Relaxed surfaces of Ba2Ca6Rh (Fm-3m)

Miller indices refer to the conventional cell with roughly a = 11.5 Å. A slab's termination, or an adsorbate's site, needn't be the most stable one. Unless it was free, the lattice is the bulk crystal's, which may come from another functional.

A (111) slab (4 Ba, 12 Ca and 2 Rh atoms), relaxed in RPBE:
18
Lattice="8.3143 0 0 -4.1571 7.2004 0 0 0 25.9829" pbc="T T F"
Ba 4.157 2.4 7.784
Ca 0 2.32 8.129
Ca -2.148 6.04 8.129
Ca 2.148 6.04 8.129
Rh 0 0 9.662
Ca 2.061 1.19 11.222
Ca 6.254 1.19 11.222
Ca 4.157 4.821 11.222
Ba 0 4.8 11.424
Ba 0 0 14.559
Ca -2.061 3.611 14.761
Ca 2.061 3.611 14.761
Ca 0 7.18 14.761
Rh 0 4.8 16.321
Ca 0 2.48 17.853
Ca -2.009 5.96 17.853
Ca 2.009 5.96 17.853
Ba 4.157 2.4 18.199

A (111) slab with H added as an adsorbate (4 Ba, 12 Ca, 1 H and 2 Rh atoms), relaxed in RPBE with the first 9 atoms held:
19
Lattice="8.3143 0 0 -4.1571 7.2004 0 0 0 25.9829" pbc="T T F"
Ba 4.157 2.4 6.534
Ca 0 2.32 6.879
Ca -2.148 6.04 6.879
Ca 2.148 6.04 6.879
Rh 0 0 8.412
Ca 2.061 1.19 9.972
Ca 6.254 1.19 9.972
Ca 4.157 4.821 9.972
Ba 0 4.8 10.174
Ba 8.298 0.01 13.397
Ca 2.11 3.582 13.446
Ca -2.036 3.606 13.511
Ca 0.016 7.16 13.511
Rh 0.055 4.768 15.002
Ca -1.934 5.917 16.572
Ca 0.283 2.55 16.715
Ca 2.091 5.68 16.715
Ba 4.251 2.346 16.997
H 2.113 3.58 17.78

A (111) slab with H added as an adsorbate (4 Ba, 12 Ca, 1 H and 2 Rh atoms), relaxed in RPBE with the first 9 atoms held:
19
Lattice="8.3143 0 0 -4.1571 7.2004 0 0 0 25.9829" pbc="T T F"
Ba 4.157 2.4 6.534
Ca 0 2.32 6.879
Ca -2.148 6.04 6.879
Ca 2.148 6.04 6.879
Rh 0 0 8.412
Ca 2.061 1.19 9.972
Ca 6.254 1.19 9.972
Ca 4.157 4.821 9.972
Ba 0 4.8 10.174
Ba 0.018 0.01 13.277
Ca 2.045 3.628 13.534
Ca 0.007 7.157 13.534
Ca -1.98 3.657 13.617
Rh 0.047 4.828 15.207
Ca 2.088 6.006 16.609
Ca 0.213 2.413 16.728
Ca -1.961 6.178 16.728
Ba 4.168 2.406 16.967
H 2.014 1.163 17.706

A (111) slab with H added as an adsorbate (4 Ba, 12 Ca, 1 H and 2 Rh atoms), relaxed in RPBE with the first 9 atoms held:
19
Lattice="8.3143 0 0 -4.1571 7.2004 0 0 0 25.9829" pbc="T T F"
Ba 4.157 2.4 6.534
Ca 0 2.32 6.879
Ca -2.148 6.04 6.879
Ca 2.148 6.04 6.879
Rh 0 0 8.412
Ca 2.061 1.19 9.972
Ca 6.254 1.19 9.972
Ca 4.157 4.821 9.972
Ba 0 4.8 10.174
Ba 0.145 0.084 13.467
Ca 1.982 3.595 13.53
Ca 6.19 3.574 13.478
Ca -0.053 7.12 13.53
H 2.473 1.428 14.416
Rh -0.139 4.72 15.138
Ba 3.708 2.141 16.691
Ca -0.336 2.422 16.703
Ca -2.228 5.698 16.703
Ca 1.859 5.874 16.66

A (111) slab with H added as an adsorbate (4 Ba, 12 Ca, 1 H and 2 Rh atoms), relaxed in RPBE with the first 9 atoms held:
19
Lattice="8.3143 0 0 -4.1571 7.2004 0 0 0 25.9829" pbc="T T F"
Ba 4.157 2.4 6.534
Ca 0 2.32 6.879
Ca -2.148 6.04 6.879
Ca 2.148 6.04 6.879
Rh 0 0 8.412
Ca 2.061 1.19 9.972
Ca 6.254 1.19 9.972
Ca 4.157 4.821 9.972
Ba 0 4.8 10.174
Ba 0 0 13.244
Ca -2.068 3.606 13.536
Ca 2.068 3.606 13.536
Ca 0 7.188 13.536
Rh 0 4.8 15.128
Ca 0 2.386 16.557
Ca -2.091 6.007 16.557
Ca 2.091 6.007 16.557
H 0 4.8 16.858
Ba 4.157 2.4 17.058

A (111) slab with OH added as an adsorbate (4 Ba, 12 Ca, 1 H, 1 O and 2 Rh atoms), relaxed in RPBE with the first 9 atoms held:
20
Lattice="8.3143 0 0 -4.1571 7.2004 0 0 0 25.9829" pbc="T T F"
Ba 4.157 2.4 6.534
Ca 0 2.32 6.879
Ca -2.148 6.04 6.879
Ca 2.148 6.04 6.879
Rh 0 0 8.412
Ca 2.061 1.19 9.972
Ca 6.254 1.19 9.972
Ca 4.157 4.821 9.972
Ba 0 4.8 10.174
Ba 4.157 7.181 13.396
Ca 4.157 0.046 13.452
Ca -2.05 3.635 13.497
Ca 2.048 3.635 13.498
Rh -0.001 4.864 14.989
Ca -0.001 2.573 16.553
Ca -1.786 6.17 16.754
Ca 1.783 6.17 16.754
Ba 4.156 2.554 16.986
O 4.155 0.05 17.937
H -0.004 7.135 18.904

A (111) slab with OH added as an adsorbate (4 Ba, 12 Ca, 1 H, 1 O and 2 Rh atoms), relaxed in RPBE with the first 9 atoms held:
20
Lattice="8.3143 0 0 -4.1571 7.2004 0 0 0 25.9829" pbc="T T F"
Ba 4.157 2.4 6.534
Ca 0 2.32 6.879
Ca -2.148 6.04 6.879
Ca 2.148 6.04 6.879
Rh 0 0 8.412
Ca 2.061 1.19 9.972
Ca 6.254 1.19 9.972
Ca 4.157 4.821 9.972
Ba 0 4.8 10.174
Ba 0.01 0.006 13.272
Ca 2.045 3.626 13.533
Ca 0.005 7.158 13.533
Ca -1.985 3.654 13.601
Rh 0.044 4.825 15.196
Ca 2.088 6.006 16.588
Ca 0.217 2.405 16.737
Ca -1.966 6.187 16.736
Ba 4.211 2.431 16.983
O 1.988 1.148 17.8
H 1.853 1.07 18.763

A (100) slab (6 Ba, 18 Ca and 3 Rh atoms), relaxed in r2SCAN+rVV10 with the first 9 atoms held:
27
Lattice="8.1324 0 0 0 8.1324 0 0 0 30.2684" pbc="T T F"
Ca 2.098 2.098 13.65
Ca 6.034 2.098 13.65
Rh 4.066 4.066 13.65
Ca 2.098 6.034 13.65
Ca 6.034 6.034 13.65
Ca 4.066 4.066 16.433
Ba 4.066 0 16.526
Ba 0 4.066 16.526
Ca 0 0 16.618
Ca 1.913 1.913 7.874
Ca 6.219 1.913 7.874
Ca 1.913 6.219 7.874
Ca 6.219 6.219 7.874
Rh 0 0 8.25
Ba 4.066 0 10.749
Ba 0 4.066 10.749
Ca 4.066 4.066 10.819
Ca 0 0 10.875
Rh 0 0 19.359
Ca 1.967 1.967 19.439
Ca 6.165 1.967 19.439
Ca 1.967 6.165 19.439
Ca 6.165 6.165 19.439
Ca 4.066 4.066 21.94
Ca 0 0 22.045
Ba 4.066 0 22.559
Ba 0 4.066 22.559

A (331) slab (12 Ba, 36 Ca and 6 Rh atoms), relaxed in r2SCAN+rVV10:
54
Lattice="8.1324 0 0 4.0662 17.7241 0 0 0 32.8232" pbc="T T F"
Ca 6 17.051 8.065
Ca 10.265 17.051 8.065
Ba 4.066 2.727 9.032
Ca 8.132 2.474 9.24
Rh 4.066 17.501 9.878
Ba 8.132 14.488 10.542
Ca 2.099 6.093 10.56
Ca 6.033 6.093 10.56
Ca 4.066 14.804 10.586
Ba 8.132 9.591 11.568
Ca 2.042 0.287 11.727
Ca 6.09 0.287 11.727
Ca 4.066 9.293 11.898
Rh 4.066 6.57 12.399
Ba 8.132 3.658 13.016
Ca 4.066 3.815 12.951
Ca 6.103 12.534 13.447
Ca 10.161 12.534 13.447
Ca 2.027 7.07 14.238
Ca 6.106 7.07 14.238
Ba 4.066 15.873 14.449
Ca 8.132 15.684 14.493
Rh 8.132 13.015 15.267
Ca 2.011 1.421 15.705
Ca 6.122 1.421 15.705
Ca 8.132 10.287 15.816
Ba 4.066 10.129 15.992
Ba 4.066 4.797 16.832
Ca 8.132 4.639 17.007
Ca 6.122 13.504 17.118
Ca 10.143 13.504 17.118
Rh 8.132 1.911 17.557
Ca 4.066 16.966 18.331
Ba 8.132 16.777 18.374
Ca 2.027 7.855 18.585
Ca 6.106 7.855 18.585
Ca 2.029 2.392 19.376
Ca 6.103 2.392 19.376
Ba 8.132 11.268 19.807
Ca 4.066 11.11 19.872
Rh 4.066 8.356 20.424
Ca 4.066 5.632 20.925
Ca 6.09 14.638 21.096
Ca 10.174 14.638 21.096
Ba 8.132 5.334 21.256
Ca 4.066 0.121 22.237
Ba 8.132 0.438 22.282
Ca 2.099 8.832 22.263
Ca 6.033 8.832 22.263
Rh 8.132 15.149 22.945
Ca 8.132 12.452 23.583
Ba 4.066 12.198 23.791
Ca 6.199 15.599 24.759
Ca 10.066 15.599 24.759

A (221) slab (12 Ba, 36 Ca and 6 Rh atoms), relaxed in r2SCAN+rVV10 with the first 22 atoms held:
54
Lattice="8.1324 0 0 0 24.3971 0 0 0 29.0948" pbc="T T F"
Ba 0 4.066 12.631
Ca 4.066 4.153 12.6
Ba 4.066 16.265 12.631
Ca 0 16.178 12.661
Ca 2.098 7.433 13.527
Ca 6.034 7.433 13.527
Rh 0 13.554 13.589
Ca 2.098 19.675 13.65
Ca 6.034 19.675 13.65
Ba 4.066 10.843 14.547
Ca 0 10.93 14.517
Ba 0 23.042 14.547
Ca 4.066 22.955 14.578
Ca 1.968 14.21 15.444
Ca 6.165 14.21 15.444
Rh 4.066 20.331 15.506
Ca 1.968 2.055 15.567
Ca 6.165 2.055 15.567
Ca 4.066 17.707 16.433
Ca 0 5.335 16.495
Ba 4.066 5.422 16.464
Ba 0 17.62 16.464
Ca 1.928 23.681 8.021
Ca 6.205 23.681 8.021
Ba 4.066 2.672 8.74
Ca 0 2.521 8.921
Rh 0 24.307 9.793
Ca 2.101 6.086 9.896
Ca 6.031 6.086 9.896
Ba 0 9.492 10.685
Ba 4.066 21.419 10.688
Ca 0 21.709 10.734
Ca 4.066 9.372 10.832
Ca 2.017 0.578 11.628
Ca 6.115 0.578 11.628
Rh 4.066 6.772 11.666
Ca 1.964 12.869 11.821
Ca 6.168 12.869 11.821
Ca 2.102 21.016 17.273
Ca 6.03 21.016 17.273
Rh 0 2.716 17.428
Ca 2.049 8.91 17.467
Ca 6.083 8.91 17.467
Ca 0 0.116 18.263
Ca 4.066 12.176 18.361
Ba 0 12.466 18.407
Ba 4.066 24.393 18.41
Ca 1.965 3.402 19.199
Ca 6.167 3.402 19.199
Rh 4.066 9.578 19.302
Ca 4.066 6.967 20.174
Ba 0 6.816 20.355
Ca 2.139 10.204 21.073
Ca 5.994 10.204 21.073

A (531) slab (12 Ba, 36 Ca and 6 Rh atoms), relaxed in r2SCAN+rVV10 with the first 28 atoms held:
54
Lattice="14.0857 0 0 -2.3476 13.8887 0 0 0 30.2242" pbc="T T F"
Rh 7.043 3.571 12.196
Ca 12.95 0.96 12.604
Ca 5.907 1.075 12.666
Ba 4.695 7.936 12.682
Ca 11.813 7.911 12.729
Ca 9.315 2.803 13.607
Ba 2.348 2.778 13.654
Ca 1.136 9.639 13.67
Ca 8.179 9.754 13.732
Rh 0 7.143 14.14
Ca 5.907 4.532 14.548
Ca 12.95 4.646 14.61
Ba 11.738 11.508 14.626
Ca 4.771 11.482 14.673
Ba 9.39 6.349 15.598
Ca 2.272 6.375 15.551
Ca 8.179 13.211 15.614
Ca 1.136 13.325 15.676
Rh 7.043 10.714 16.084
Ca -1.136 8.103 16.492
Ca 0.075 1.165 16.617
Ba 7.043 1.19 16.57
Ca 5.907 8.218 16.555
Ba 2.348 9.92 17.542
Ca 9.315 9.946 17.495
Ca 3.484 2.893 17.558
Ca 10.527 3.008 17.62
Rh 2.348 0.397 18.028
Ca -1.229 12.824 8.049
Ca 11.895 0.671 8.945
Ba 2.829 13.706 8.943
Ba 0.445 9.34 9.732
Ca 1.338 2.254 9.809
Ca 8.266 2.571 9.98
Rh -2.326 13.773 10.284
Ba 11.922 4.488 10.568
Ca 10.708 11.26 10.736
Ca 4.817 4.13 10.756
Ba 6.886 12.868 11.572
Ca -0.036 13.001 11.717
Ca 8.224 6.026 11.76
Ca 1.223 6.047 11.924
Ca 5.898 11.744 18.348
Ca 6.993 4.817 18.547
Ca -1.149 11.817 18.484
Ba 0.035 4.924 18.597
Ca 2.253 13.639 19.39
Ca 10.37 6.557 19.486
Ba 9.337 13.524 19.571
Rh 9.267 4.093 19.957
Ca 1.217 1.374 20.278
Ca 8.102 1.657 20.398
Ca 11.459 3.345 21.348
Ca 8.125 5.036 22.14

A (210) slab (8 Ba, 24 Ca and 4 Rh atoms), relaxed in r2SCAN+rVV10:
36
Lattice="11.5009 0 0 -5.7505 12.8584 0 0 0 28.4934" pbc="T T F"
Ca 0.197 1.486 8.07
Ba 9.069 4.643 9.215
Ca 5.81 10.639 9.169
Ca 8.805 0.368 10.293
Rh 0.07 0.219 10.381
Ca 2.819 0.181 10.48
Ca 5.721 6.592 10.707
Ba 2.504 9.116 11.426
Ba -2.55 8.979 11.486
Ca 0.129 2.703 11.69
Ca 5.768 2.856 11.706
Ca 5.743 11.558 12.755
Ca 2.998 5.194 13.083
Rh 5.747 5.234 13.093
Ca 8.522 5.231 13.144
Ca 0.007 11.77 13.084
Ba 8.756 1.33 14.123
Ca 5.693 7.794 14.158
Ca 0.057 7.636 14.335
Ba 2.745 1.242 14.371
Ca -2.772 10.199 15.349
Ca 5.744 3.66 15.409
Rh 0.004 10.196 15.401
Ca 2.753 10.236 15.41
Ca 0.007 3.872 15.738
Ca -0.017 12.575 16.788
Ca 5.621 12.727 16.803
Ba 8.3 6.451 17.008
Ba 3.246 6.314 17.068
Ca 0.029 8.838 17.786
Ca 8.682 2.39 18.013
Rh -0.07 2.353 18.112
Ca 2.696 2.204 18.201
Ca -0.06 4.791 19.324
Ba -3.319 10.787 19.279
Ca -0.197 1.085 20.423

A (210) slab (12 Ba, 36 Ca and 6 Rh atoms), relaxed in r2SCAN+rVV10:
54
Lattice="11.5009 0 0 -5.7505 12.8584 0 0 0 33.6368" pbc="T T F"
Ca 0.202 1.472 8.079
Ba 9.084 4.638 9.137
Ca 5.814 10.628 9.192
Ca 8.823 0.371 10.339
Rh 0.09 0.204 10.391
Ca 2.84 0.181 10.484
Ca 5.721 6.583 10.636
Ba 2.545 9.134 11.447
Ba -2.576 8.973 11.471
Ca 0.108 2.682 11.688
Ca 5.795 2.851 11.713
Ca 5.769 11.602 12.797
Ca 2.977 5.216 12.966
Ca 8.539 5.223 13.034
Rh 5.744 5.259 13.014
Ca 0.003 11.739 13.123
Ca 5.706 7.785 14.147
Ba 8.709 1.364 14.209
Ba 2.835 1.322 14.336
Ca 0.025 7.785 14.339
Ca -2.774 10.275 15.433
Ca 5.745 3.882 15.455
Rh 0 10.319 15.508
Ca 2.773 10.3 15.478
Ca 0.013 3.862 15.667
Ca 11.469 0.052 16.843
Ba 2.961 6.423 16.829
Ba 8.54 6.436 16.807
Ca 0.032 12.807 16.793
Ca -0.013 8.996 17.97
Rh 0 2.54 18.129
Ca 2.774 2.584 18.204
Ca 8.728 2.558 18.159
Ca 5.755 8.977 18.182
Ca -0.025 5.073 19.298
Ba -2.835 11.537 19.301
Ba 2.792 11.494 19.428
Ca 5.795 5.074 19.49
Ca -0.003 1.12 20.513
Ca 2.962 7.635 20.603
Rh 5.757 7.599 20.623
Ca -2.977 7.643 20.67
Ca 5.732 1.257 20.839
Ca 5.706 10.008 21.924
Ca -0.108 10.176 21.949
Ba 8.956 3.725 22.189
Ba 2.576 3.886 22.166
Ca 5.78 6.275 23.001
Ca -2.84 12.677 23.152
Rh -0.09 12.654 23.246
Ca 2.678 12.488 23.297
Ca 5.687 2.23 24.444
Ba 2.417 8.221 24.5
Ca -0.202 11.386 25.558

A (311) slab (6 Ba, 18 Ca and 3 Rh atoms), relaxed in r2SCAN+rVV10 with the first 9 atoms held:
27
Lattice="8.1324 0 0 -4.0662 13.486 0 0 0 27.8534" pbc="T T F"
Ca 4.066 12.299 13.018
Ca 1.968 5.576 13.129
Ca 6.165 5.576 13.129
Ba 0 12.26 13.101
Rh 0 7.356 13.968
Ba 0 2.452 14.835
Ca -1.968 9.136 14.808
Ca 1.968 9.136 14.808
Ca 4.066 2.413 14.919
Ca 0 1.59 8.278
Ba 4.066 4.093 8.897
Ba 0 5.445 9.643
Ca -2.059 12.021 9.65
Ca 2.059 12.021 9.65
Rh 0 0.122 10.547
Ba 4.066 8.503 11.103
Ca 1.943 1.884 11.446
Ca 6.189 1.884 11.446
Ca 0 8.794 11.582
Ca 0 6.08 16.403
Ca -1.983 12.822 16.61
Ca 1.983 12.822 16.61
Ba 4.066 6.058 16.663
Rh 4.066 1.07 17.445
Ca 2.078 2.753 18.264
Ca 6.054 2.753 18.264
Ca 0 13.366 19.792
